Relaxed surfaces of Y3Rh (Pnma)

Miller indices refer to the conventional cell with roughly a = 7.2 Å, b = 9.6 Å, c = 6.4 Å. A slab's termination, or an adsorbate's site, needn't be the most stable one. Unless it was free, the lattice is the bulk crystal's, which may come from another functional.

A (010) slab (8 Rh and 24 Y atoms, net moment 4.5 μB), relaxed in r2SCAN:
32
Lattice="6.3556 0 0 0 7.1486 0 0 0 33.2484" pbc="T T F"
Y 4.278 1.202 7.817
Y 5.255 4.776 7.817
Y 0.94 0.272 9.363
Y 2.238 3.847 9.363
Rh 5.946 2.739 9.507
Rh 3.587 6.314 9.507
Y 4.286 1.276 11.253
Y 5.247 4.85 11.253
Y 1.121 2.315 12.403
Y 2.056 5.889 12.403
Rh 2.846 0.844 14.134
Rh 0.331 4.418 14.134
Y 4.067 3.295 14.269
Y 5.466 6.87 14.269
Y 1.106 2.35 15.947
Y 2.072 5.924 15.947
Y 4.283 1.224 17.302
Y 5.25 4.799 17.302
Y 0.89 0.279 18.979
Y 2.288 3.853 18.979
Rh 6.024 2.73 19.114
Rh 3.509 6.305 19.114
Y 4.299 1.259 20.845
Y 5.234 4.834 20.845
Y 1.109 2.298 21.995
Y 2.069 5.873 21.995
Rh 2.769 0.835 23.741
Rh 0.409 4.409 23.741
Y 4.118 3.302 23.886
Y 5.415 6.876 23.886
Y 1.1 2.373 25.432
Y 2.078 5.947 25.432

A (031) slab (16 Rh and 48 Y atoms, net moment 11 μB), relaxed in r2SCAN:
64
Lattice="7.1486 0 0 0 21.3472 0 0 0 25.6268" pbc="T T F"
Rh 0.903 0.827 8.25
Y 1.204 6.577 8.168
Y 0.306 10.241 8.22
Rh 2.671 11.501 8.25
Y 2.37 17.251 8.168
Y 3.269 20.915 8.22
Y 2.313 3.144 8.462
Y 4.873 5.748 8.467
Y 1.261 13.818 8.462
Y 5.85 16.422 8.467
Y 3.849 9.119 8.822
Y 6.874 19.793 8.822
Y 5.886 2.223 9.046
Y 4.837 12.896 9.046
Rh 6.333 8.058 9.483
Rh 4.39 18.731 9.483
Rh 2.747 5.536 10.13
Rh 0.828 16.209 10.13
Y 1.293 0.776 11.012
Y 2.281 11.45 11.012
Y 0.271 4.654 11.076
Y 3.303 15.327 11.076
Y 1.311 7.986 11.3
Y 2.264 18.659 11.3
Y 5.909 10.531 11.478
Y 4.814 21.204 11.478
Y 3.889 3.443 11.715
Y 4.787 7.133 11.657
Y 6.834 14.117 11.715
Y 5.936 17.807 11.657
Rh 6.325 2.257 12.069
Rh 4.398 12.931 12.069
Rh 2.751 0.021 13.558
Rh 0.824 10.695 13.558
Y 3.26 9.509 13.911
Y 0.315 20.182 13.911
Y 2.362 5.819 13.97
Y 1.213 16.493 13.97
Y 1.24 2.421 14.149
Y 2.335 13.095 14.149
Y 5.838 4.967 14.327
Y 4.885 15.64 14.327
Y 4.867 1.502 14.615
Y 6.878 8.298 14.551
Y 5.856 12.176 14.615
Y 3.845 18.972 14.551
Rh 4.402 7.416 15.497
Rh 6.321 18.09 15.497
Rh 0.815 4.895 16.144
Rh 2.759 15.568 16.144
Y 2.312 0.056 16.581
Y 1.262 10.73 16.581
Y 3.299 3.833 16.805
Y 0.275 14.507 16.805
Y 2.276 7.204 17.16
Y 4.836 9.808 17.165
Y 1.298 17.877 17.16
Y 5.887 20.482 17.165
Rh 4.478 1.451 17.377
Y 6.843 2.711 17.407
Rh 6.245 12.125 17.377
Y 3.88 13.385 17.407
Y 5.944 6.375 17.459
Y 4.779 17.048 17.459

A (021) slab (12 Rh and 36 Y atoms, net moment 7.5 μB), relaxed in r2SCAN:
48
Lattice="7.1486 0 0 0 15.9291 0 0 0 26.3676" pbc="T T F"
Y 1.21 13.128 7.626
Y 4.024 15.423 7.834
Y 4.855 12.152 8.185
Y 2.227 9.698 8.578
Rh 0.876 7.344 8.779
Rh 6.294 14.538 8.811
Y 3.248 6.086 8.975
Y 5.854 8.841 9.366
Y 2.493 2.396 9.505
Y 6.875 5.083 9.767
Rh 2.699 12.372 9.761
Y 5.872 1.55 9.95
Y 1.32 15.095 10.465
Rh 4.419 4.179 10.573
Y 0.239 11.736 10.851
Y 4.761 14.238 11.052
Y 1.282 7.791 11.505
Rh 0.85 1.927 11.676
Y 3.854 10.603 11.7
Y 4.774 6.966 12.137
Rh 6.301 9.456 12.212
Y 2.274 4.402 12.324
Y 3.289 1.047 12.792
Y 5.9 3.613 12.862
Y 2.326 13.387 13.506
Y 6.863 0.024 13.576
Y 5.848 12.598 14.043
Rh 2.727 7.545 14.156
Y 1.2 10.034 14.231
Y 0.279 6.398 14.668
Rh 4.425 15.073 14.692
Y 4.856 9.21 14.862
Y 1.187 2.762 15.316
Y 3.814 5.264 15.516
Rh 0.845 12.822 15.794
Y 4.895 1.906 15.902
Y 2.297 15.45 16.418
Rh 6.273 4.628 16.606
Y 3.3 11.918 16.601
Y 6.067 14.604 16.862
Y 2.28 8.16 17.001
Y 6.822 10.914 17.393
Rh 2.72 2.462 17.557
Rh 4.451 9.656 17.589
Y 5.802 7.302 17.79
Y 1.281 4.849 18.182
Y 0.45 1.577 18.534
Y 4.784 3.873 18.741
